Relaxed structures from a DFT study of these cases:
- tetrakis(dimethylamido)hafnium adsorbed on a full inhibitor layer of bis(dimethylamino)dimethylsilane (bound by SiMe2(NMe2)2 + H* → SiC4H12N* + C2H7N; 3.1 per nm²) on amorphous Ta2O5 with 4.7 OH per nm²
- the reaction O-[C4H12NSi]* + Hf(NMe2)4 → O-Hf(NMe2)3* + [C4H12NSi]NMe2 (Hf(NMe2)4 = tetrakis(dimethylamido)hafnium) at a full inhibitor layer of bis(dimethylamino)dimethylsilane (bound by SiMe2(NMe2)2 + H* → SiC4H12N* + C2H7N; 3.1 per nm²) on amorphous Ta2O5 with 4.7 OH per nm²
- the reaction O-H* + Hf(NMe2)4 → O-Hf(NMe2)3* + HNMe2 (Hf(NMe2)4 = tetrakis(dimethylamido)hafnium) at a full inhibitor layer of bis(dimethylamino)dimethylsilane (bound by SiMe2(NMe2)2 + H* → SiC4H12N* + C2H7N; 3.1 per nm²) on amorphous Ta2O5 with 4.7 OH per nm²
- tetrakis(dimethylamido)hafnium adsorbed on a full inhibitor layer of bis(dimethylamino)dimethylsilane (bound by SiMe2(NMe2)2 + H* → SiC4H12N* + C2H7N; 3.1 per nm²), less one molecule per cell, on amorphous Ta2O5 with 4.7 OH per nm²
- the reaction O-H* + Hf(NMe2)4 → O-Hf(NMe2)3* + HNMe2 (Hf(NMe2)4 = tetrakis(dimethylamido)hafnium) at a full inhibitor layer of bis(dimethylamino)dimethylsilane (bound by SiMe2(NMe2)2 + H* → SiC4H12N* + C2H7N; 3.1 per nm²), less one molecule per cell, on amorphous Ta2O5 with 4.7 OH per nm²
- the reaction Hf(NMe2)4 → HfC8H24N4(H2)* (in which the surface's O-H bond parts, with what it took from the surface in brackets; Hf(NMe2)4 = tetrakis(dimethylamido)hafnium) at a full inhibitor layer of bis(dimethylamino)dimethylsilane (bound by SiMe2(NMe2)2 + H* → SiC4H12N* + C2H7N; 3.1 per nm²), less one molecule per cell, on amorphous Ta2O5 with 4.7 OH per nm²
- the reaction O-[C4H12NSi]* + Hf(NMe2)4 → O-Hf(NMe2)3* + [C4H12NSi]NMe2 (Hf(NMe2)4 = tetrakis(dimethylamido)hafnium) at a full inhibitor layer of bis(dimethylamino)dimethylsilane (bound by SiMe2(NMe2)2 + H* → SiC4H12N* + C2H7N; 3.1 per nm²), less one molecule per cell, on amorphous Ta2O5 with 4.7 OH per nm²

They can include metastable forms and reference structures, such as a clean host or a free molecule. Learned potentials proposed many of the starting structures, and made any amorphous part.

A slab (C16H56N4O66Si4Ta24), relaxed in r2SCAN+rVV10 with the first 49 atoms held:
170
Lattice="11.1278 0 0 -0.443 11.4116 0 0 0 30" pbc="T T F"
H 3.724 9.519 6
H 2.882 7.387 6.176
O 2.842 9.295 6.318
O 2.924 6.495 6.567
H 0.595 9.244 6.573
H 1.854 0.684 7.546
O 0.745 9.534 7.479
H 6.773 5.905 7.679
O 9.882 7.999 7.74
O 7.698 6.181 7.752
O 4.599 10.291 7.785
O 2.536 0.328 8.125
O 4.84 5.154 8.054
Ta 2.679 9.712 8.248
Ta 3.183 6.081 8.387
O 7.596 0.341 8.471
O 9.711 10.951 8.577
H 5.228 4.593 8.747
O 1.61 5.16 8.701
O 10.525 2.332 8.774
O 10.202 5.142 8.752
Ta 9.133 6.652 8.841
O 3.209 7.957 8.753
Ta 5.841 0.005 9.033
O 1.934 2.64 8.963
Ta 10.502 9.309 9.037
O 4.866 1.625 9.154
Ta 9.224 1.087 9.33
Ta 0.371 3.85 9.551
O 7.918 2.576 9.663
O 1.227 9.525 9.707
Ta 3.028 1.444 9.814
O 8.508 8.423 9.819
O 3.427 10.754 9.916
O -0.254 7.551 10.129
O 3.652 5.793 10.381
O 8.093 5.995 10.474
O 5.946 4.169 10.618
O 5.814 10.594 10.649
Ta 7.89 4.029 10.814
O 9.86 3.814 10.904
O 9.649 0.663 11.041
O 5.704 8.032 10.97
O 10.435 9.963 11.014
O 1.763 1.004 11.234
O 3.557 2.826 11.165
O 1.224 3.877 11.188
Ta 7.494 7.897 11.373
O 2.809 8.551 11.393
Ta 4.33 4.611 11.549
Ta 0.814 8.472 11.537
Ta 4.387 9.493 11.611
Ta 0.21 0.023 12.221
O 1.302 6.769 12.414
O -0.061 2.047 12.533
O 7.75 9.38 12.475
O 3.752 11.179 12.462
O 8.01 3.549 12.598
Ta 1.938 2.715 12.718
O 1.031 10.028 12.693
O 5.385 5.545 12.846
O 10.311 8.097 12.781
O 10.019 5.452 12.946
Ta 10.048 3.611 12.988
O 2.937 4.598 12.975
O 7.735 6.809 12.977
O 4.778 8.958 13.359
O 3.513 2.246 13.683
O 9.705 11.095 13.699
O 1.555 0.876 13.767
O 0.806 3.916 13.869
Ta 3.411 0.295 14.019
Ta 1.755 5.885 13.97
Ta 9.661 6.987 14.095
Ta 8.198 10.145 14.203
O 6.724 11.263 14.168
Ta 6.519 5.923 14.296
O 3.011 7.102 14.507
O 9.417 3.151 14.738
O 8.63 8.422 14.945
O 0.166 6.582 14.955
O 2.876 10.04 15.007
O 8.339 5.627 15.114
O 4.863 0.755 15.223
O 6.253 4.23 15.17
Ta 4.131 8.602 15.242
O 5.644 7.164 15.263
H -0.072 9.936 15.649
Ta 7.944 3.634 15.822
O 2.41 4.903 15.889
Ta 6.431 0.161 16.017
O 5.475 9.72 16.021
H 2.164 3.985 16.055
H 10.712 1.572 16.218
O 7.365 1.91 16.165
O 8.087 10.775 16.225
H 3.99 2.732 16.746
H 2.837 5.253 16.731
C -0.327 9.774 16.701
H 2.791 1.437 16.767
H 10.599 8.711 16.838
H -0.089 5.249 16.87
O 3.485 8.052 16.971
C 10.457 1.228 17.224
H 5.454 6.004 17.187
H 8.645 7.156 17.258
H 0.576 10.021 17.268
Si 9.407 10.877 17.252
C 3.393 2.097 17.403
H 9.712 1.908 17.645
O 8.309 4.159 17.575
H 5.18 4.324 17.675
O 5.701 0.436 17.788
H 0.229 1.296 17.846
H 0.091 3.809 17.87
C -0.16 4.872 17.894
H 2.689 2.713 17.971
C 5.099 5.365 17.994
N 3.702 5.69 18.321
C 8.613 6.87 18.312
H 2.678 10.414 18.304
Si 9.253 5.151 18.541
H 0.594 5.391 18.484
Si 3.47 7.439 18.472
Si 4.403 1.038 18.587
H 7.569 6.954 18.62
H 1.016 7.486 18.569
H 5.786 8.194 18.795
H 7.718 0.316 18.866
H 5.76 5.5 18.861
H 9.183 7.605 18.879
N 8.945 10.439 18.857
H 6.717 2.567 18.961
C 2.774 11.124 19.131
H 2.222 0.126 19.321
C 1.816 7.726 19.272
H 10.643 9.268 19.26
H 3.645 3.901 19.426
C 4.896 8.166 19.429
C 3.319 4.937 19.524
H 1.713 8.776 19.542
C 7.962 11.243 19.557
H 2.24 4.949 19.67
H 4.698 9.195 19.727
C 9.909 9.88 19.78
C 6.242 2.619 19.941
N 5.014 1.855 19.969
H 10.459 3.069 19.953
H 3.09 10.579 20.02
H 8.88 0.614 20.172
H 6.065 3.678 20.172
N 9.146 4.694 20.188
H 1.669 7.137 20.179
H 7.354 10.618 20.225
H 5.131 7.593 20.331
H 10.453 10.66 20.341
H 3.795 5.34 20.432
H 9.406 9.246 20.522
H 6.958 2.237 20.682
C 9.883 3.573 20.731
H 7.755 6.168 20.74
H 3.434 1.314 21.24
H 9.211 2.828 21.176
C 8.324 5.35 21.181
C 4.359 1.891 21.255
H 10.578 3.901 21.516
H 4.111 2.919 21.556
H 7.613 4.648 21.636
H 5.004 1.472 22.041
H 8.938 5.767 21.992

A slab (C24H80HfN8O66Si4Ta24), relaxed in r2SCAN+rVV10 with the first 49 atoms held:
207
Lattice="11.1278 0 0 -0.443 11.4116 0 0 0 35" pbc="T T F"
H 3.724 9.519 6
H 2.882 7.387 6.176
O 2.842 9.295 6.318
O 2.924 6.495 6.567
H 0.595 9.244 6.573
H 1.854 0.684 7.546
O 0.745 9.534 7.479
H 6.773 5.905 7.679
O 9.882 7.999 7.74
O 7.698 6.181 7.752
O 4.599 10.291 7.785
O 2.536 0.328 8.125
O 4.84 5.154 8.054
Ta 2.679 9.712 8.248
Ta 3.183 6.081 8.387
O 7.596 0.341 8.471
O 9.711 10.951 8.577
H 5.228 4.593 8.747
O 1.61 5.16 8.701
O 10.525 2.332 8.774
O 10.202 5.142 8.752
Ta 9.133 6.652 8.841
O 3.209 7.957 8.753
Ta 5.841 0.005 9.033
O 1.934 2.64 8.963
Ta 10.502 9.309 9.037
O 4.866 1.625 9.154
Ta 9.224 1.087 9.33
Ta 0.371 3.85 9.551
O 7.918 2.576 9.663
O 1.227 9.525 9.707
Ta 3.028 1.444 9.814
O 8.508 8.423 9.819
O 3.427 10.754 9.916
O -0.254 7.551 10.129
O 3.652 5.793 10.381
O 8.093 5.995 10.474
O 5.946 4.169 10.618
O 5.814 10.594 10.649
Ta 7.89 4.029 10.814
O 9.86 3.814 10.904
O 9.649 0.663 11.041
O 5.704 8.032 10.97
O 10.435 9.963 11.014
O 1.763 1.004 11.234
O 3.557 2.826 11.165
O 1.224 3.877 11.188
Ta 7.494 7.897 11.373
O 2.809 8.551 11.393
Ta 4.33 4.598 11.543
Ta 0.815 8.481 11.526
Ta 4.378 9.518 11.609
Ta 0.235 0.023 12.204
O 1.313 6.788 12.418
O 7.725 9.392 12.463
O 3.815 11.266 12.497
O -0.074 2.047 12.604
O 7.978 3.492 12.589
Ta 1.897 2.761 12.73
O 10.281 8.072 12.748
O 1.007 10.003 12.7
O 2.893 4.659 12.898
O 5.393 5.39 12.944
O 9.936 5.413 12.957
O 7.687 6.793 12.991
Ta 9.957 3.574 13.077
O 4.752 8.974 13.335
O 1.66 0.883 13.721
O 9.735 11.071 13.674
O 3.48 2.425 13.836
O 0.795 3.953 13.865
Ta 1.755 5.917 13.966
Ta 3.534 0.437 14.068
Ta 9.62 6.977 14.065
O 7.307 0.002 14.174
Ta 8.218 10.146 14.177
Ta 6.507 5.9 14.367
O 2.922 7.176 14.656
O 9.367 3.244 14.83
O 0.144 6.542 14.913
O 8.584 8.399 14.909
O 2.941 10.168 14.976
H 3.261 3.83 15.1
H 0.102 9.8 15.093
O 8.332 5.668 15.196
O 5.568 7.166 15.244
Ta 4.147 8.69 15.261
O 4.965 0.886 15.351
O 6.255 4.318 15.441
H 10.916 1.342 15.647
O 2.889 4.625 15.55
O 5.603 9.786 15.823
H 3.648 5.11 15.907
Ta 6.579 0.241 16.02
Ta 7.976 3.761 16.113
C -0.105 9.628 16.149
O 8.248 10.706 16.213
O 7.462 1.965 16.273
H 10.677 4.91 16.286
H 10.767 8.582 16.292
C 10.807 1.079 16.7
H 0.846 9.799 16.664
H 0.969 4.04 16.789
Si 9.767 10.762 16.921
H 2.948 0.827 17.046
H 10.055 1.736 17.135
C -0.034 4.336 17.11
H 0.644 7.163 17.113
O 3.607 8.422 17.079
H 0.634 1.257 17.195
H 8.979 6.327 17.194
H 4.765 2.805 17.284
H 10.525 3.435 17.261
H 4.805 4.981 17.319
H 5.828 6.41 17.42
H 2.149 6.439 17.589
H 2.74 10.594 17.648
C 3.179 0.234 17.935
O 6.074 0.219 17.895
O 8.278 4.176 17.87
H 9.364 7.898 17.921
H 6.484 8.429 17.878
C 5.255 5.7 18.011
C 1.193 6.783 17.977
C 8.969 6.897 18.113
C 4.777 2.653 18.367
H 7.93 6.995 18.429
H 2.366 0.399 18.641
H 5.943 5.136 18.644
Si 0.143 5.402 18.586
H 1.373 7.621 18.637
Si 4.152 8.075 18.6
N 9.711 10.339 18.6
Si 4.774 0.84 18.682
C 5.862 8.718 18.725
H 5.847 9.799 18.725
H 8.782 1.085 18.812
H 3.893 3.142 18.774
H 5.649 3.16 18.775
N 4.264 6.392 18.797
H 7.648 10.4 18.834
H 7.544 2.318 18.91
H 0.043 2.461 18.948
H 0.656 9.998 18.875
H 1.772 2.869 19.011
H 2.829 4.872 19.042
N 9.77 6.225 19.168
C 8.528 10.106 19.391
C -0.189 10.492 19.361
H 0.534 0.132 19.513
C 8.178 1.67 19.514
C 0.816 2.927 19.549
C 3.438 5.579 19.621
H 10.487 8.155 19.605
H 6.321 8.365 19.65
H 8.408 9.054 19.661
N 0.46 4.305 19.917
C 3.152 8.777 20.014
H 3.159 9.867 19.974
H 7.522 0.985 20.052
C 10.181 7.26 20.14
H 2.12 8.448 20.118
Hf 8.677 4.404 20.195
H 2.761 6.206 20.195
H 4.025 4.989 20.33
H 8.543 10.685 20.318
N 4.813 0.461 20.371
N 8.99 2.441 20.433
H -0.301 10.051 20.354
H 0.908 2.341 20.463
H 6.089 10.681 20.543
H 3.079 1.629 20.605
H -0.103 6.92 20.733
N 6.731 4.54 20.773
H 5.529 6.307 20.838
H 7.251 6.58 20.786
H 9.368 7.513 20.822
H 3.676 8.487 20.931
H 10.369 0.926 20.961
H 4.852 3.578 21.039
C 3.711 0.945 21.175
H 6.262 2.561 21.242
H 2.102 4.24 21.248
C 1.068 4.596 21.217
C 6.482 5.906 21.197
C 5.316 11.126 21.163
C 9.668 1.637 21.414
C 5.881 3.568 21.416
H 1.082 5.658 21.444
H 3.074 0.123 21.539
H 4.818 10.314 21.71
H 6.248 0.355 21.915
H 8.952 1.044 22.008
H 0.5 4.098 22.006
H 4.075 1.494 22.054
H 10.228 2.271 22.102
N 9.254 4.902 22.174
H 6.527 6.009 22.292
H 5.824 3.734 22.502
H 10.529 6.589 22.453
H 8.036 3.216 22.648
C 9.911 5.891 23.002
C 8.535 4.054 23.127
H 9.176 6.487 23.571
H 7.781 4.624 23.691
H 10.561 5.414 23.755
H 9.232 3.637 23.871

A slab (C18H62HfN6O66Si3Ta24), relaxed in r2SCAN+rVV10 with the first 49 atoms held:
180
Lattice="11.1278 0 0 -0.443 11.4116 0 0 0 35" pbc="T T F"
H 3.724 9.519 6
H 2.882 7.387 6.176
O 2.842 9.295 6.318
O 2.924 6.495 6.567
H 0.595 9.244 6.573
H 1.854 0.684 7.546
O 0.745 9.534 7.479
H 6.773 5.905 7.679
O 9.882 7.999 7.74
O 7.698 6.181 7.752
O 4.599 10.291 7.785
O 2.536 0.328 8.125
O 4.84 5.154 8.054
Ta 2.679 9.712 8.248
Ta 3.183 6.081 8.387
O 7.596 0.341 8.471
O 9.711 10.951 8.577
H 5.228 4.593 8.747
O 1.61 5.16 8.701
O 10.525 2.332 8.774
O 10.202 5.142 8.752
Ta 9.133 6.652 8.841
O 3.209 7.957 8.753
Ta 5.841 0.005 9.033
O 1.934 2.64 8.963
Ta 10.502 9.309 9.037
O 4.866 1.625 9.154
Ta 9.224 1.087 9.33
Ta 0.371 3.85 9.551
O 7.918 2.576 9.663
O 1.227 9.525 9.707
Ta 3.028 1.444 9.814
O 8.508 8.423 9.819
O 3.427 10.754 9.916
O -0.254 7.551 10.129
O 3.652 5.793 10.381
O 8.093 5.995 10.474
O 5.946 4.169 10.618
O 5.814 10.594 10.649
Ta 7.89 4.029 10.814
O 9.86 3.814 10.904
O 9.649 0.663 11.041
O 5.704 8.032 10.97
O 10.435 9.963 11.014
O 1.763 1.004 11.234
O 3.557 2.826 11.165
O 1.224 3.877 11.188
Ta 7.494 7.897 11.373
O 2.809 8.551 11.393
Ta 0.812 8.47 11.533
Ta 4.335 4.617 11.552
Ta 4.385 9.505 11.618
Ta 0.222 0.015 12.214
O 1.273 6.746 12.368
O 7.747 9.401 12.438
O 3.797 11.206 12.524
O -0.045 2.036 12.554
O 8.009 3.531 12.594
Ta 1.947 2.717 12.717
O 1.006 10.007 12.705
O 10.298 8.09 12.784
O 5.392 5.541 12.855
Ta 10.044 3.6 12.995
O 2.942 4.605 12.976
O 9.992 5.445 12.964
O 7.73 6.819 12.985
O 4.794 8.949 13.35
O 3.537 2.311 13.747
O 9.683 11.127 13.665
O 1.624 0.87 13.761
O 0.803 3.923 13.825
Ta 1.73 5.894 13.939
Ta 3.483 0.367 14.087
Ta 9.656 6.984 14.104
Ta 8.194 10.143 14.169
O 6.673 11.208 14.203
Ta 6.518 5.938 14.311
O 2.995 7.12 14.43
O 9.438 3.185 14.759
O 8.601 8.43 14.921
O 0.171 6.574 14.958
O 2.887 10.065 14.975
O 8.332 5.649 15.147
O 6.254 4.254 15.193
Ta 4.106 8.608 15.219
O 5.615 7.154 15.288
H 0.105 10.031 15.25
O 4.822 0.786 15.475
H 2.964 4.081 15.649
O 2.379 4.826 15.844
Ta 7.953 3.657 15.851
O 5.43 9.719 16.039
Ta 6.479 0.152 16.071
H 10.808 1.568 16.135
O 7.357 1.915 16.062
O 8.178 10.787 16.157
C -0.144 9.84 16.294
H -0.304 8.767 16.415
H 2.708 5.26 16.693
H 5.122 5.571 16.882
O 3.371 8.014 16.895
H 0.759 10.084 16.866
Si 9.598 10.85 17.032
C 10.619 1.197 17.146
H 4.531 3.986 17.391
H 10.564 5.522 17.381
H 9.888 1.852 17.621
O 8.285 4.06 17.631
H 0.43 1.275 17.702
C 4.744 5.007 17.729
H 3.219 1.16 17.755
H 2.892 10.815 17.832
H 7.675 8.993 17.878
O 6.239 0.248 17.991
H -0.269 7.153 17.971
N 3.53 5.646 18.238
H 0.933 5.89 18.223
C -0.141 6.091 18.214
H 6.158 7.365 18.217
H 9.118 8.06 18.294
C 3.413 0.318 18.426
Si 3.689 7.408 18.369
H 5.536 4.948 18.487
H 5.512 8.967 18.55
C 8.503 8.926 18.581
N 9.243 10.179 18.59
C 5.412 7.909 18.797
H 2.737 3.872 19.037
H 2.622 0.309 19.18
Si 5.118 0.496 19.162
H 5.553 2.97 19.181
H 1.463 7.924 19.329
H -0.051 9.356 19.303
C 2.998 4.885 19.366
Hf 9.016 4.232 19.513
N 10.325 5.74 19.461
C 10.35 10.148 19.527
H -0.238 11.096 19.515
C 2.5 8.083 19.612
H 8.092 8.719 19.575
H 9.367 0.707 19.733
H 2.677 9.159 19.664
H 2.1 5.353 19.763
H 7.213 6.26 19.842
C 5.329 2.194 19.91
H 5.629 7.806 19.86
H 0.788 1.71 19.977
H 8.112 1.87 20.076
H 6.972 10.605 20.062
N 10.05 2.68 20.225
H 3.728 4.789 20.181
C 9.13 1.564 20.367
H 4.41 2.482 20.429
H 10.505 7.617 20.417
N 4.907 10.741 20.423
H 9.983 9.989 20.55
C 10.666 6.551 20.611
H 2.658 7.676 20.613
H 6.127 2.198 20.656
C 0.269 2.408 20.65
H 0.844 3.334 20.674
H 5.897 5.629 20.84
C 6.981 5.827 20.822
H 0.585 6.428 20.916
C 6.264 10.526 20.889
N 7.763 4.637 21.051
H 2.95 10.923 21.179
H 6.363 9.526 21.329
H 9.063 1.224 21.411
H 10.042 6.264 21.461
C 3.967 10.729 21.526
H 7.188 6.612 21.568
H 0.289 1.964 21.657
H 6.556 11.252 21.667
H 3.964 9.748 22.017
H 4.654 0.069 22.295
C 7.537 4.065 22.354
H 8.142 3.168 22.49
H 6.48 3.792 22.5
H 7.798 4.774 23.154

A slab (C24H80HfN8O66Si4Ta24), relaxed in r2SCAN+rVV10 with the first 49 atoms held:
207
Lattice="11.1278 0 0 -0.443 11.4116 0 0 0 35" pbc="T T F"
H 3.724 9.519 6
H 2.882 7.387 6.176
O 2.842 9.295 6.318
O 2.924 6.495 6.567
H 0.595 9.244 6.573
H 1.854 0.684 7.546
O 0.745 9.534 7.479
H 6.773 5.905 7.679
O 9.882 7.999 7.74
O 7.698 6.181 7.752
O 4.599 10.291 7.785
O 2.536 0.328 8.125
O 4.84 5.154 8.054
Ta 2.679 9.712 8.248
Ta 3.183 6.081 8.387
O 7.596 0.341 8.471
O 9.711 10.951 8.577
H 5.228 4.593 8.747
O 1.61 5.16 8.701
O 10.525 2.332 8.774
O 10.202 5.142 8.752
Ta 9.133 6.652 8.841
O 3.209 7.957 8.753
Ta 5.841 0.005 9.033
O 1.934 2.64 8.963
Ta 10.502 9.309 9.037
O 4.866 1.625 9.154
Ta 9.224 1.087 9.33
Ta 0.371 3.85 9.551
O 7.918 2.576 9.663
O 1.227 9.525 9.707
Ta 3.028 1.444 9.814
O 8.508 8.423 9.819
O 3.427 10.754 9.916
O -0.254 7.551 10.129
O 3.652 5.793 10.381
O 8.093 5.995 10.474
O 5.946 4.169 10.618
O 5.814 10.594 10.649
Ta 7.89 4.029 10.814
O 9.86 3.814 10.904
O 9.649 0.663 11.041
O 5.704 8.032 10.97
O 10.435 9.963 11.014
O 1.763 1.004 11.234
O 3.557 2.826 11.165
O 1.224 3.877 11.188
Ta 7.494 7.897 11.373
O 2.809 8.551 11.393
Ta 4.336 4.615 11.543
Ta 0.816 8.484 11.537
Ta 4.387 9.492 11.632
Ta 0.205 0.03 12.214
O 1.35 6.795 12.453
O 7.755 9.388 12.452
O 3.764 11.198 12.514
O -0.066 2.054 12.551
O 8.003 3.552 12.607
Ta 1.923 2.726 12.707
O 1.031 10.032 12.687
O 5.378 5.555 12.848
O 10.343 8.096 12.805
O 2.934 4.617 12.938
O 10.017 5.46 12.921
Ta 10.028 3.615 13.027
O 7.745 6.807 12.965
O 4.737 8.929 13.372
O 9.698 11.088 13.681
O 1.562 0.866 13.754
O 3.464 2.304 13.787
O 0.824 3.935 13.853
Ta 1.752 5.878 13.982
Ta 3.401 0.306 14.064
Ta 9.653 6.967 14.088
O 6.714 11.252 14.136
Ta 8.19 10.133 14.188
Ta 6.502 5.943 14.307
O 2.938 7.093 14.724
O 9.488 3.246 14.782
O 8.601 8.401 14.915
O 0.156 6.502 14.973
O 2.878 10.045 15.026
O 8.322 5.658 15.111
H 3.217 3.789 15.175
O 4.793 0.82 15.344
O 6.166 4.346 15.273
O 5.634 7.205 15.254
Ta 4.151 8.611 15.309
H -0.04 9.719 15.277
O 2.837 4.574 15.626
H 10.854 1.469 15.789
O 7.389 1.903 15.929
Ta 7.931 3.704 15.856
H 3.599 5.078 15.945
O 5.497 9.791 15.942
Ta 6.445 0.251 15.958
O 8.175 10.741 16.189
C -0.189 9.665 16.357
H 10.74 8.624 16.618
C 10.666 1.174 16.821
H -0.061 5.193 16.812
H 0.775 9.943 16.791
H 2.679 0.715 17.031
Si 9.636 10.841 16.985
H 9.899 1.841 17.22
H 4.469 3.029 17.19
O 3.817 8.147 17.172
H 0.961 3.85 17.285
H 0.456 1.327 17.393
H 10.326 3.756 17.514
H 5.441 5.103 17.526
H 6.402 6.57 17.538
O 8.261 4.003 17.557
C 0.06 4.405 17.562
H 2.834 10.558 17.577
C 3.076 0.172 17.892
O 5.967 0.508 17.852
H 6.884 8.654 17.898
C 5.906 5.842 18.183
H 8.92 6.011 18.188
C 4.409 2.835 18.265
H 1.812 6.889 18.298
H 9.746 7.597 18.309
H 6.074 10.068 18.537
H 2.284 0.136 18.642
Si 4.591 1.018 18.574
H 3.453 3.234 18.621
Si 4.564 8.106 18.648
H 5.215 3.384 18.749
H 6.685 5.326 18.746
H 2.704 5.44 18.653
C 6.187 8.999 18.663
N 9.443 10.469 18.68
H 8.055 0.082 18.822
C 9.254 6.795 18.867
C 1.928 6.099 19.048
H 0.265 9.72 18.959
N 4.959 6.486 19.078
Si 0.359 5.172 19.182
H 8.381 7.218 19.36
C 8.471 11.225 19.436
H 0.928 2.247 19.478
H 10.321 2.583 19.523
C 10.657 10.351 19.457
H 2.368 8.746 19.645
H 6.633 8.819 19.645
H 0.008 11.327 19.653
H 9.341 0.74 19.848
H 7.893 3.917 19.887
N 10.176 6.201 19.869
C 3.416 8.88 19.912
H 3.603 9.954 19.939
H 7.756 2.189 20.023
H 2.313 6.545 19.959
C 0.112 2.622 20.107
H 0.316 7.907 20.137
N 4.681 0.7 20.277
H 4.387 4.882 20.343
H 8.109 10.634 20.288
H 6.64 0.01 20.363
C 4.873 5.87 20.374
H 10.432 9.92 20.439
H 2.712 1.375 20.539
C 7.652 3.113 20.604
N 0.379 4.006 20.56
H 2.501 3.806 20.665
C 10.805 7.245 20.722
H 5.872 5.717 20.808
H 6.595 3.225 20.886
H 3.567 8.495 20.924
C 5.783 0.143 21.013
H 0 1.965 20.973
C 3.538 0.957 21.116
H 4.301 6.489 21.069
H 8.152 8.071 21.123
H 10.044 7.844 21.216
C 1.649 4.018 21.317
H 5.091 10.572 21.447
H 0.304 6.782 21.495
H 3.17 0.037 21.599
Hf 9.523 4.888 21.705
H 6.071 0.799 21.843
N 8.53 3.155 21.763
H 1.807 4.984 21.794
H 6.587 7.718 21.832
H 3.78 1.675 21.917
C 7.671 7.633 21.995
H 1.623 3.252 22.09
N 8.063 6.259 22.215
H 8.388 1.134 22.357
C 8.253 2.15 22.755
H 7.91 8.268 22.866
H 7.215 2.218 23.117
H 6.188 5.769 23.087
C 7.262 5.742 23.324
H -0.067 2.97 23.44
N 10.51 5.002 23.479
H 8.912 2.269 23.616
H 7.522 4.71 23.567
H 10.036 6.995 23.92
C 0.015 3.85 24.085
H 7.414 6.344 24.233
H 1.085 4.018 24.283
C 10.589 6.158 24.347
H 0.503 6.477 24.503
H 10.671 3.595 25.045
H 10.167 5.945 25.34
